Relaxed structures from a DFT study of a free-standing (001) film of 10 cation layers cut from rutile (P42/mnm) TiO2; 2×2 cell, with 4 H2O taken up on each face per 84 Å² cell

They can include metastable forms, forms that only their symmetry keeps from distorting, and reference structures, such as a clean host or a free molecule. Many lattices were held, and may come from another functional. Learned potentials proposed many of the starting structures, and made any amorphous part.

A film (16 H, 88 O and 40 Ti atoms), relaxed in r2SCAN+rVV10:
144
Lattice="9.1678 0 0 0 9.1678 0 0 0 30.9" pbc="T T F"
H 3.94 1.662 6.98
H 6.242 3.942 6.978
H 8.524 6.246 6.98
H 1.658 8.526 6.978
O 3.634 0.824 7.349
O 5.403 3.636 7.348
O 8.218 5.408 7.349
O 0.819 8.22 7.348
H 1.957 1.285 8.033
H 5.865 1.961 8.032
H 6.541 5.869 8.033
H 1.281 6.545 8.032
O 5.974 1.283 8.735
O 1.28 1.392 8.736
O 1.39 5.867 8.735
O 5.864 5.976 8.736
O 7.874 3.174 8.843
O 3.17 3.293 8.844
O 3.291 7.758 8.843
O 7.754 7.877 8.844
Ti 4.347 0.1 8.93
Ti 4.681 4.349 8.93
Ti 8.931 4.684 8.93
Ti 0.097 8.933 8.93
Ti 7.063 2.245 10.145
Ti 2.24 2.481 10.146
Ti 2.479 6.828 10.145
Ti 6.824 7.065 10.146
O 3.602 0.95 10.307
O 8.341 0.882 10.275
O 5.53 3.603 10.306
O 0.879 3.762 10.275
O 3.757 5.466 10.275
O 8.186 5.534 10.307
O 0.946 8.187 10.306
O 5.463 8.346 10.275
O 3.165 3.218 11.735
O 7.801 3.17 11.734
O 3.217 7.754 11.734
O 7.748 7.802 11.735
O 1.368 1.416 11.753
O 5.999 1.375 11.754
O 1.416 5.958 11.754
O 5.952 6 11.753
Ti 4.639 0.028 11.86
Ti 0.012 0.05 11.861
Ti 0.055 4.612 11.86
Ti 4.596 4.634 11.861
Ti 2.309 2.267 13.133
Ti 6.863 2.32 13.133
Ti 2.279 6.904 13.133
Ti 6.893 6.85 13.133
O 3.678 0.908 13.233
O 8.272 0.892 13.248
O 0.889 3.693 13.248
O 5.488 3.681 13.234
O 3.688 5.476 13.248
O 8.262 5.492 13.233
O 0.904 8.265 13.234
O 5.473 8.277 13.248
O 1.39 1.394 14.703
O 5.975 1.394 14.702
O 3.188 3.191 14.704
O 7.773 3.192 14.704
O 1.391 5.978 14.702
O 5.974 5.978 14.703
O 3.189 7.776 14.704
O 7.772 7.775 14.704
Ti 9.163 0.008 14.806
Ti 0.008 4.563 14.804
Ti 4.579 4.592 14.806
Ti 4.592 9.147 14.804
Ti 2.304 2.293 16.096
Ti 6.861 2.283 16.095
Ti 2.277 6.866 16.095
Ti 6.888 6.877 16.096
O 3.682 0.901 16.197
O 8.266 0.899 16.197
O 0.896 3.687 16.198
O 5.479 3.684 16.198
O 3.682 5.483 16.197
O 8.266 5.485 16.197
O 0.896 8.268 16.198
O 5.48 8.271 16.198
O 1.38 1.39 17.665
O 5.981 1.401 17.654
O 3.179 3.185 17.654
O 7.775 3.201 17.665
O 1.397 5.985 17.654
O 5.964 5.974 17.665
O 3.191 7.785 17.665
O 7.763 7.769 17.654
Ti 0.013 0.016 17.768
Ti 4.597 4.6 17.768
Ti 9.132 4.581 17.766
Ti 4.549 9.165 17.766
Ti 6.825 2.317 19.041
Ti 2.251 2.352 19.041
Ti 2.241 6.9 19.041
Ti 6.835 6.936 19.041
O 0.913 3.712 19.147
O 5.457 3.665 19.148
O 0.874 8.249 19.148
O 5.497 8.295 19.147
O 3.703 0.93 19.167
O 8.238 0.876 19.166
O 3.654 5.46 19.166
O 8.287 5.514 19.167
O 1.336 1.315 20.593
O 5.991 1.474 20.624
O 3.107 3.176 20.624
O 7.852 3.245 20.594
O 5.92 5.899 20.593
O 1.407 6.057 20.624
O 3.268 7.829 20.594
O 7.691 7.76 20.624
Ti 4.629 0.196 20.753
Ti 4.387 4.536 20.754
Ti 0.045 4.78 20.753
Ti 8.971 9.119 20.754
Ti 2.187 2.059 21.972
Ti 7.108 2.395 21.972
Ti 6.77 6.643 21.972
Ti 2.524 6.979 21.972
O 8.159 0.881 22.057
O 3.7 1.008 22.057
O 3.575 5.465 22.057
O 8.284 5.592 22.057
O 5.479 3.573 22.164
O 1.009 3.688 22.164
O 0.895 8.156 22.164
O 5.593 8.272 22.164
H 0.334 3.585 22.869
H 5.581 4.248 22.87
H 4.918 8.169 22.869
H 0.997 8.831 22.87
O 1.462 1.348 23.552
O 7.819 3.119 23.553
O 6.046 5.932 23.552
O 3.235 7.703 23.553
H 0.623 1.654 23.92
H 7.513 3.958 23.922
H 5.207 6.238 23.92
H 2.93 8.542 23.922

A film (16 H, 88 O and 40 Ti atoms), relaxed in r2SCAN+rVV10:
144
Lattice="9.1678 0 0 0 9.1678 0 0 0 31.4" pbc="T T F"
H 1.167 4.338 7.017
H 6.226 8.505 7.429
H 8.642 1.658 7.472
H 3.962 6.265 7.454
O 8.248 0.831 7.785
O 0.839 3.81 7.751
O 3.663 5.417 7.809
O 5.392 8.193 7.803
H 2.577 3.293 8.427
H 6.571 1.273 8.46
H 1.989 5.862 8.519
H 5.864 6.59 8.484
O 3.236 3.178 9.144
O 5.891 1.379 9.162
O 5.986 5.897 9.176
O 1.295 6.003 9.2
O 1.388 1.23 9.319
O 7.754 3.303 9.31
O 7.901 7.782 9.301
O 3.162 7.908 9.315
Ti 8.984 0.161 9.374
Ti 0.105 4.374 9.384
Ti 4.412 4.734 9.401
Ti 4.681 8.945 9.387
Ti 2.299 2.073 10.576
Ti 6.841 2.458 10.585
Ti 7.093 6.874 10.59
Ti 2.225 7.078 10.612
O 3.794 0.925 10.723
O 0.967 3.613 10.74
O 5.403 3.714 10.687
O 8.361 5.475 10.711
O 8.189 0.964 10.763
O 3.618 5.539 10.754
O 5.531 8.191 10.759
O 0.845 8.287 10.777
O 1.422 1.358 12.185
O 5.969 1.417 12.218
O 3.208 3.187 12.217
O 7.74 3.237 12.174
O 6.001 5.93 12.196
O 1.392 5.989 12.22
O 3.17 7.817 12.196
O 7.783 7.757 12.197
Ti 4.605 0.078 12.312
Ti 4.593 4.551 12.32
Ti 0.025 4.656 12.317
Ti 0.01 9.143 12.332
Ti 2.298 2.34 13.58
Ti 6.912 2.295 13.583
Ti 6.798 6.846 13.58
Ti 2.344 6.865 13.593
O 3.691 0.897 13.705
O 8.272 0.917 13.694
O 0.889 3.668 13.683
O 5.477 3.687 13.708
O 3.694 5.497 13.687
O 8.282 5.485 13.699
O 0.888 8.273 13.709
O 5.486 8.265 13.686
O 1.393 1.39 15.167
O 5.981 1.393 15.157
O 3.186 3.195 15.154
O 7.773 3.196 15.164
O 1.4 5.974 15.157
O 5.979 5.975 15.159
O 3.192 7.776 15.164
O 7.774 7.779 15.161
Ti 4.603 4.571 15.276
Ti 9.158 4.578 15.262
Ti 0.018 9.16 15.263
Ti 4.58 9.165 15.26
Ti 2.29 2.285 16.549
Ti 6.908 6.905 16.548
Ti 6.873 2.262 16.553
Ti 2.277 6.857 16.554
O 3.69 0.902 16.652
O 8.268 0.9 16.658
O 0.902 3.687 16.654
O 5.481 3.684 16.658
O 3.686 5.483 16.655
O 8.271 5.484 16.652
O 0.898 8.267 16.658
O 5.484 8.269 16.655
O 1.386 1.39 18.121
O 5.984 1.403 18.112
O 3.184 3.185 18.113
O 7.779 3.201 18.124
O 1.402 5.985 18.112
O 5.968 5.973 18.126
O 3.195 7.784 18.124
O 7.769 7.768 18.111
Ti 0.009 0.029 18.232
Ti 4.592 4.616 18.228
Ti 9.15 4.562 18.226
Ti 4.566 9.147 18.224
Ti 2.277 2.346 19.496
Ti 6.818 2.329 19.5
Ti 2.24 6.908 19.5
Ti 6.847 6.917 19.498
O 3.71 0.927 19.624
O 8.241 0.877 19.626
O 0.921 3.708 19.606
O 5.459 3.667 19.607
O 3.656 5.462 19.628
O 8.295 5.512 19.624
O 0.876 8.251 19.606
O 5.506 8.292 19.605
O 1.341 1.312 21.053
O 5.994 1.475 21.084
O 3.114 3.175 21.083
O 7.856 3.245 21.052
O 5.925 5.897 21.052
O 1.411 6.058 21.084
O 3.272 7.829 21.052
O 7.697 7.758 21.083
Ti 4.634 0.195 21.212
Ti 4.392 4.535 21.216
Ti 0.051 4.778 21.211
Ti 8.975 9.118 21.215
Ti 2.189 2.056 22.43
Ti 7.113 2.395 22.431
Ti 6.777 6.643 22.43
Ti 2.528 6.979 22.432
O 8.162 0.881 22.517
O 3.705 1.007 22.515
O 3.579 5.465 22.517
O 8.288 5.589 22.515
O 5.483 3.573 22.625
O 1.015 3.687 22.622
O 0.899 8.155 22.626
O 5.598 8.271 22.622
H 0.34 3.585 23.328
H 5.586 4.248 23.331
H 4.924 8.169 23.328
H 1.002 8.831 23.331
O 1.468 1.347 24.013
O 7.824 3.118 24.012
O 6.054 5.935 24.013
O 3.239 7.703 24.012
H 0.628 1.653 24.381
H 7.519 3.959 24.379
H 5.216 6.242 24.383
H 2.934 8.542 24.38

A film (16 H, 88 O and 40 Ti atoms), relaxed in r2SCAN+rVV10:
144
Lattice="9.1678 0 0 0 9.1678 0 0 0 31.3" pbc="T T F"
H 8.531 1.662 6.982
H 1.663 3.948 6.985
H 3.947 6.243 6.98
H 6.251 8.533 6.982
O 5.411 8.227 7.35
O 8.225 0.824 7.352
O 0.824 3.642 7.354
O 3.642 5.406 7.352
H 6.546 1.291 8.038
H 1.288 1.963 8.039
H 1.962 5.873 8.039
H 5.875 6.545 8.038
O 1.395 1.286 8.743
O 5.869 1.398 8.742
O 5.98 5.87 8.743
O 1.286 5.981 8.743
O 7.761 3.297 8.85
O 3.178 7.881 8.846
Ti 8.936 0.104 8.936
O 3.295 3.177 8.851
Ti 0.104 4.353 8.938
Ti 4.353 4.687 8.936
O 7.879 7.761 8.851
Ti 4.686 8.937 8.93
Ti 2.483 2.249 10.154
Ti 6.831 2.486 10.153
Ti 7.07 6.83 10.154
Ti 2.248 7.071 10.153
O 3.765 0.885 10.279
O 8.19 0.953 10.313
O 0.954 3.608 10.314
O 5.469 3.765 10.281
O 3.607 5.537 10.312
O 8.349 5.47 10.283
O 5.536 8.194 10.312
O 0.885 8.348 10.28
O 3.222 3.17 11.742
O 7.758 3.225 11.741
O 3.173 7.807 11.739
O 7.804 7.756 11.742
O 1.421 1.375 11.761
O 5.963 1.423 11.762
O 1.377 6.007 11.759
O 6.003 5.961 11.761
Ti 0.058 0.026 11.867
Ti 4.625 0.07 11.853
Ti 4.642 4.611 11.867
Ti 0.032 4.652 11.871
Ti 2.272 2.326 13.143
Ti 6.924 2.289 13.146
Ti 2.333 6.866 13.137
Ti 6.864 6.902 13.144
O 8.268 0.911 13.239
O 0.911 3.684 13.242
O 3.683 5.493 13.238
O 5.493 8.27 13.24
O 3.697 0.894 13.252
O 5.48 3.696 13.254
O 8.278 5.48 13.257
O 0.894 8.277 13.254
O 1.399 1.392 14.71
O 5.977 1.398 14.709
O 3.197 3.186 14.711
O 7.777 3.192 14.712
O 1.393 5.98 14.708
O 5.976 5.982 14.711
O 3.193 7.777 14.71
O 7.774 7.777 14.712
Ti 4.562 0.012 14.782
Ti 4.607 4.565 14.813
Ti 9.145 4.587 14.826
Ti 0.022 9.149 14.813
Ti 2.284 2.304 16.107
Ti 6.86 2.265 16.114
Ti 2.281 6.853 16.098
Ti 6.885 6.871 16.109
O 3.689 0.892 16.209
O 8.268 0.9 16.199
O 0.908 3.689 16.205
O 5.491 3.692 16.204
O 3.679 5.479 16.2
O 8.266 5.485 16.208
O 0.9 8.269 16.206
O 5.485 8.277 16.202
O 1.385 1.394 17.67
O 5.985 1.41 17.668
O 3.197 3.174 17.66
O 7.797 3.193 17.671
O 1.393 5.988 17.658
O 5.952 5.995 17.671
O 3.206 7.77 17.676
O 7.763 7.774 17.664
Ti 4.573 9.112 17.715
Ti 9.158 0.041 17.775
Ti 0.006 4.554 17.815
Ti 4.575 4.629 17.777
Ti 6.831 2.351 19.049
Ti 2.295 2.324 19.051
O 5.484 3.689 19.136
Ti 2.21 6.905 19.055
Ti 6.928 6.854 19.058
O 0.883 8.267 19.142
O 3.702 0.89 19.166
O 8.227 0.879 19.174
O 0.955 3.716 19.17
O 3.638 5.449 19.179
O 8.28 5.504 19.158
O 5.506 8.311 19.19
Ti 4.713 0.159 20.622
O 1.305 1.353 20.596
O 5.966 1.495 20.629
O 3.218 3.085 20.615
O 7.859 3.253 20.627
O 5.927 5.896 20.601
O 1.381 6.09 20.639
O 7.717 7.739 20.623
O 3.265 7.821 20.61
Ti 4.411 4.525 20.766
Ti 8.975 9.12 20.766
Ti 0.086 4.688 20.897
Ti 2.496 6.968 21.949
O 8.123 0.855 22.049
Ti 2.064 2.206 21.971
Ti 7.116 2.401 22.026
O 3.553 5.445 22.04
Ti 6.78 6.635 21.989
O 3.682 0.983 22.144
O 1.067 3.725 22.08
O 8.274 5.593 22.129
O 5.613 8.294 22.137
O 5.491 3.589 22.174
O 0.9 8.184 22.182
H 3.473 0.32 22.831
H 5.593 4.24 22.9
H 5.005 8.2 22.891
H 1.036 8.885 22.862
O 3.229 7.749 23.546
O 1.481 1.353 23.551
O 7.702 3.014 23.645
O 5.992 5.984 23.557
H 5.113 6.261 23.848
H 0.656 1.737 23.887
H 7.692 3.948 23.889
H 2.767 8.085 24.32

A film (16 H, 88 O and 40 Ti atoms), relaxed in r2SCAN+rVV10:
144
Lattice="9.1678 0 0 0 9.1678 0 0 0 31.8" pbc="T T F"
H 4.324 1.164 7.019
H 8.908 5.747 7.019
H 6.237 4.049 7.489
H 1.654 8.633 7.489
O 3.792 0.812 7.739
O 8.376 5.395 7.739
O 5.403 3.665 7.798
O 0.82 8.249 7.798
H 3.297 2.622 8.437
H 7.881 7.206 8.437
H 5.833 2.019 8.501
H 1.249 6.603 8.501
O 5.977 1.318 9.177
O 3.188 3.267 9.163
O 1.393 5.902 9.177
O 7.772 7.85 9.163
O 1.26 1.405 9.307
O 7.906 3.157 9.324
O 5.844 5.989 9.307
O 3.323 7.741 9.324
Ti 4.368 0.103 9.376
Ti 4.79 4.471 9.391
Ti 8.952 4.687 9.376
Ti 0.206 9.055 9.391
Ti 7.05 2.23 10.592
Ti 2.103 2.339 10.587
Ti 2.467 6.814 10.592
Ti 6.687 6.923 10.587
O 8.238 0.782 10.729
O 3.605 0.958 10.739
O 0.919 3.803 10.705
O 3.654 5.366 10.729
O 8.188 5.542 10.739
O 5.503 8.387 10.705
O 5.548 3.624 10.76
O 0.964 8.207 10.76
O 1.332 1.433 12.168
O 5.977 1.395 12.22
O 3.175 3.182 12.211
O 7.825 3.152 12.178
O 1.393 5.979 12.22
O 5.916 6.016 12.168
O 3.241 7.736 12.178
O 7.759 7.766 12.211
Ti 4.642 0.028 12.309
Ti 4.51 4.55 12.314
Ti 0.058 4.612 12.309
Ti 9.094 9.134 12.314
Ti 2.282 2.257 13.579
Ti 6.876 2.325 13.581
Ti 6.865 6.841 13.579
Ti 2.292 6.909 13.581
O 3.657 0.886 13.678
O 8.263 0.884 13.698
O 0.892 3.696 13.693
O 5.499 3.694 13.684
O 3.679 5.468 13.698
O 8.241 5.47 13.678
O 0.915 8.278 13.684
O 5.476 8.28 13.693
O 3.188 3.184 15.146
O 7.772 7.768 15.146
O 1.386 1.393 15.155
O 5.967 1.395 15.151
O 7.771 3.188 15.158
O 1.383 5.979 15.151
O 5.969 5.977 15.155
O 3.187 7.772 15.158
Ti 4.58 0.007 15.254
Ti 4.582 4.578 15.256
Ti 9.164 4.591 15.254
Ti 9.165 9.162 15.255
Ti 2.297 2.29 16.543
Ti 6.864 2.294 16.545
Ti 2.28 6.878 16.545
Ti 6.881 6.874 16.543
O 8.266 0.9 16.64
O 0.889 3.681 16.641
O 5.474 3.678 16.65
O 3.682 5.484 16.64
O 0.89 8.262 16.65
O 5.473 8.265 16.641
O 3.682 0.901 16.651
O 8.266 5.485 16.651
O 1.399 1.393 18.101
O 5.983 1.366 18.118
O 3.172 3.213 18.111
O 7.757 3.186 18.107
O 1.399 5.95 18.118
O 5.983 5.977 18.101
O 3.173 7.77 18.107
O 7.756 7.797 18.111
Ti 9.127 0.01 18.217
Ti 0.03 4.57 18.218
Ti 4.543 4.594 18.218
Ti 4.614 9.154 18.218
Ti 2.326 2.222 19.484
Ti 6.832 2.352 19.491
Ti 6.91 6.806 19.484
Ti 2.249 6.936 19.491
O 3.687 0.89 19.585
O 8.302 0.952 19.622
O 0.849 3.628 19.632
O 5.472 3.686 19.577
O 3.718 5.536 19.622
O 8.271 5.474 19.585
O 5.433 8.212 19.632
O 0.888 8.27 19.577
O 3.244 3.263 21.037
O 7.828 7.847 21.037
O 5.911 1.315 21.057
O 1.502 1.369 21.068
O 7.649 3.212 21.091
O 1.327 5.899 21.057
O 6.086 5.953 21.068
O 3.065 7.796 21.091
Ti 0.056 0.181 21.205
Ti 9.111 4.397 21.21
Ti 4.64 4.764 21.205
Ti 4.527 8.981 21.21
Ti 6.766 2.078 22.423
Ti 2.397 2.506 22.408
Ti 2.182 6.661 22.423
Ti 6.98 7.09 22.408
O 8.3 1.038 22.474
O 0.875 3.554 22.491
O 3.716 5.622 22.474
O 5.459 8.138 22.491
O 3.596 0.902 22.634
O 5.555 3.687 22.62
O 8.18 5.486 22.634
O 0.971 8.271 22.62
H 4.856 3.548 23.299
H 0.272 8.132 23.299
H 4.238 1.005 23.363
H 8.822 5.588 23.363
O 3.201 3.121 24
O 7.785 7.705 24
O 6.059 1.5 24.059
O 1.476 6.084 24.059
H 2.818 3.955 24.309
H 7.402 8.539 24.309
H 5.707 2.029 24.781
H 1.123 6.613 24.781

A film (16 H, 88 O and 40 Ti atoms), relaxed in r2SCAN+rVV10:
144
Lattice="9.1678 0 0 0 9.1678 0 0 0 31.8" pbc="T T F"
H 5.748 8.917 7.014
H 1.647 3.917 7.431
H 8.549 1.68 7.454
H 4.055 6.242 7.473
O 5.425 8.388 7.749
O 8.25 0.832 7.809
O 0.812 3.605 7.802
O 3.662 5.414 7.787
H 7.164 7.873 8.424
H 6.576 1.274 8.516
H 1.283 2.003 8.483
H 1.989 5.854 8.46
O 7.823 7.76 9.142
O 1.406 1.31 9.176
O 5.881 1.415 9.197
O 1.308 5.96 9.161
O 3.319 3.197 9.299
O 7.748 3.321 9.313
O 5.974 5.813 9.317
O 3.172 7.883 9.308
Ti 8.998 0.148 9.4
Ti 0.099 4.357 9.385
Ti 4.402 4.743 9.373
Ti 4.691 8.954 9.382
Ti 2.514 2.287 10.589
Ti 6.81 2.491 10.61
Ti 6.886 6.654 10.575
Ti 2.259 7.038 10.584
O 3.779 0.887 10.708
O 8.379 5.505 10.72
O 5.551 8.193 10.739
O 0.823 8.296 10.686
O 8.205 0.954 10.752
O 0.948 3.603 10.758
O 5.431 3.7 10.775
O 3.607 5.545 10.762
O 1.422 1.345 12.195
O 5.976 1.401 12.217
O 3.204 3.172 12.195
O 7.754 3.23 12.194
O 6.01 5.94 12.184
O 1.385 5.996 12.215
O 3.156 7.817 12.173
O 7.796 7.77 12.213
Ti 4.609 0.062 12.314
Ti 4.604 4.564 12.33
Ti 0.02 4.652 12.309
Ti 0.02 9.14 12.317
Ti 2.216 2.276 13.577
Ti 6.926 2.271 13.591
Ti 2.327 6.868 13.581
Ti 6.886 6.938 13.578
O 3.699 0.899 13.697
O 8.28 0.912 13.684
O 0.902 3.679 13.683
O 5.474 3.686 13.706
O 3.69 5.499 13.692
O 8.275 5.479 13.702
O 5.473 8.25 13.68
O 0.896 8.268 13.705
O 1.4 1.387 15.155
O 5.984 1.386 15.156
O 3.189 3.194 15.158
O 7.773 3.192 15.161
O 1.397 5.974 15.156
O 5.981 5.97 15.162
O 3.186 7.78 15.162
O 7.771 7.778 15.151
Ti 4.566 0.021 15.259
Ti 4.594 4.558 15.259
Ti 9.155 4.608 15.257
Ti 0.016 9.14 15.272
Ti 2.302 2.303 16.546
Ti 6.85 6.851 16.545
O 8.276 0.904 16.646
Ti 6.871 2.295 16.552
O 0.893 3.676 16.647
O 3.689 5.49 16.65
Ti 2.3 6.868 16.55
O 5.479 8.263 16.647
O 3.692 0.902 16.655
O 5.478 3.677 16.655
O 8.278 5.488 16.655
O 0.893 8.261 16.656
O 1.408 1.392 18.107
O 5.991 1.367 18.124
O 3.179 3.213 18.116
O 7.762 3.188 18.112
O 1.406 5.951 18.124
O 5.992 5.976 18.106
O 3.178 7.773 18.112
O 7.764 7.8 18.12
Ti 9.117 0.017 18.223
Ti 0.049 4.561 18.221
Ti 4.537 4.6 18.228
Ti 4.633 9.144 18.223
Ti 2.337 2.21 19.489
Ti 6.835 2.359 19.498
Ti 6.936 6.806 19.49
Ti 2.246 6.947 19.497
O 3.697 0.888 19.59
O 8.307 0.956 19.631
O 0.859 3.628 19.638
O 5.478 3.69 19.582
O 3.724 5.539 19.629
O 8.28 5.472 19.59
O 5.441 8.211 19.638
O 0.893 8.274 19.584
O 3.253 3.263 21.043
O 7.836 7.847 21.042
O 5.918 1.317 21.063
O 1.51 1.37 21.074
O 7.656 3.213 21.097
O 1.334 5.901 21.063
O 6.094 5.954 21.074
O 3.072 7.797 21.098
Ti 0.064 0.182 21.213
Ti 9.12 4.398 21.216
Ti 4.649 4.767 21.212
Ti 4.534 8.983 21.216
Ti 6.773 2.08 22.43
Ti 2.407 2.509 22.414
Ti 2.19 6.663 22.43
Ti 6.986 7.089 22.414
O 8.306 1.039 22.481
O 0.884 3.555 22.497
O 3.723 5.623 22.481
O 5.467 8.14 22.497
O 3.604 0.902 22.64
O 5.563 3.69 22.627
O 8.189 5.486 22.639
O 0.977 8.272 22.626
H 4.864 3.549 23.305
H 0.279 8.131 23.305
H 4.246 1.004 23.369
H 8.83 5.589 23.369
O 3.212 3.121 24.006
O 7.791 7.701 24.007
O 6.065 1.503 24.065
O 1.483 6.087 24.066
H 2.829 3.955 24.317
H 7.407 8.534 24.318
H 5.71 2.032 24.785
H 1.128 6.616 24.786

A film (16 H, 88 O and 40 Ti atoms), relaxed in r2SCAN+rVV10:
144
Lattice="9.1678 0 0 0 9.1678 0 0 0 31.6" pbc="T T F"
H 4.329 1.163 7.005
H 8.913 5.747 7.005
H 6.241 4.053 7.473
H 1.657 8.637 7.473
O 3.798 0.815 7.727
O 8.382 5.398 7.727
O 5.407 3.67 7.783
O 0.823 8.254 7.783
H 3.302 2.625 8.423
H 7.886 7.209 8.423
H 5.839 2.02 8.486
H 1.255 6.603 8.486
O 3.192 3.269 9.149
O 7.776 7.853 9.149
O 5.984 1.32 9.163
O 1.4 5.904 9.163
O 1.266 1.408 9.295
O 7.912 3.16 9.31
O 5.849 5.992 9.295
O 3.329 7.743 9.31
Ti 4.375 0.106 9.363
Ti 4.796 4.474 9.378
Ti 8.959 4.69 9.363
Ti 0.212 9.058 9.378
Ti 7.056 2.234 10.579
Ti 2.108 2.343 10.574
Ti 2.473 6.818 10.579
Ti 6.692 6.927 10.574
O 8.242 0.784 10.716
O 3.611 0.962 10.727
O 5.552 3.625 10.747
O 0.925 3.807 10.693
O 3.658 5.368 10.716
O 8.195 5.546 10.727
O 0.968 8.208 10.747
O 5.509 8.391 10.693
O 1.335 1.433 12.154
O 5.984 1.401 12.208
O 3.177 3.182 12.201
O 7.831 3.158 12.164
O 1.4 5.985 12.208
O 5.919 6.017 12.154
O 3.247 7.741 12.164
O 7.761 7.766 12.201
Ti 4.653 0.041 12.296
Ti 4.504 4.544 12.301
Ti 0.069 4.624 12.296
Ti 9.088 9.128 12.301
Ti 2.281 2.239 13.568
Ti 6.885 2.342 13.568
Ti 6.865 6.822 13.568
Ti 2.301 6.926 13.568
O 3.662 0.89 13.665
O 8.266 0.886 13.686
O 0.899 3.701 13.682
O 5.503 3.697 13.672
O 3.683 5.47 13.686
O 8.246 5.474 13.665
O 0.919 8.281 13.672
O 5.483 8.284 13.682
O 1.387 1.398 15.144
O 5.973 1.4 15.138
O 3.193 3.185 15.136
O 7.781 3.189 15.146
O 1.389 5.984 15.138
O 5.971 5.982 15.144
O 3.197 7.773 15.146
O 7.777 7.769 15.136
Ti 9.165 0.006 15.244
Ti 0.015 4.567 15.243
Ti 4.581 4.59 15.244
Ti 4.598 9.151 15.243
Ti 2.32 2.301 16.532
Ti 6.861 2.275 16.532
Ti 2.277 6.859 16.532
Ti 6.904 6.885 16.532
O 3.683 0.899 16.633
O 8.266 0.897 16.634
O 0.9 3.689 16.635
O 5.483 3.686 16.637
O 3.682 5.481 16.634
O 8.267 5.483 16.633
O 0.899 8.27 16.637
O 5.484 8.273 16.635
O 1.385 1.392 18.105
O 5.981 1.401 18.09
O 3.183 3.187 18.09
O 7.778 3.198 18.106
O 1.397 5.985 18.09
O 5.969 5.976 18.105
O 3.194 7.782 18.106
O 7.767 7.771 18.09
Ti 0.028 0.021 18.207
Ti 4.612 4.605 18.207
Ti 9.135 4.57 18.207
Ti 4.551 9.154 18.207
Ti 6.821 2.313 19.477
Ti 2.26 2.357 19.477
Ti 2.237 6.897 19.477
Ti 6.844 6.941 19.477
O 3.705 0.932 19.603
O 8.238 0.877 19.603
O 0.918 3.711 19.583
O 5.461 3.664 19.584
O 3.654 5.461 19.603
O 8.289 5.516 19.603
O 0.877 8.248 19.584
O 5.502 8.294 19.583
O 1.328 1.323 21.035
O 7.846 3.256 21.036
O 5.911 5.907 21.035
O 3.263 7.84 21.036
O 6.001 1.466 21.069
O 3.117 3.168 21.068
O 1.417 6.05 21.069
O 7.7 7.752 21.068
Ti 4.611 0.201 21.197
Ti 4.384 4.556 21.196
Ti 0.028 4.785 21.197
Ti 8.967 9.14 21.196
Ti 2.176 2.08 22.407
Ti 7.088 2.408 22.407
Ti 6.76 6.664 22.407
Ti 2.505 6.992 22.407
O 8.156 0.883 22.489
O 3.7 1.013 22.489
O 3.572 5.467 22.489
O 8.284 5.596 22.489
O 5.48 3.589 22.608
O 0.995 3.689 22.608
O 0.896 8.173 22.608
O 5.578 8.273 22.608
H 0.369 3.613 23.354
H 5.555 4.214 23.354
H 4.953 8.197 23.354
H 0.971 8.798 23.354
O 1.562 1.442 24.063
O 7.728 3.021 24.063
O 6.146 6.026 24.063
O 3.144 7.605 24.063
H 2.203 0.955 24.595
H 8.216 2.38 24.594
H 6.787 5.539 24.595
H 3.632 6.964 24.594
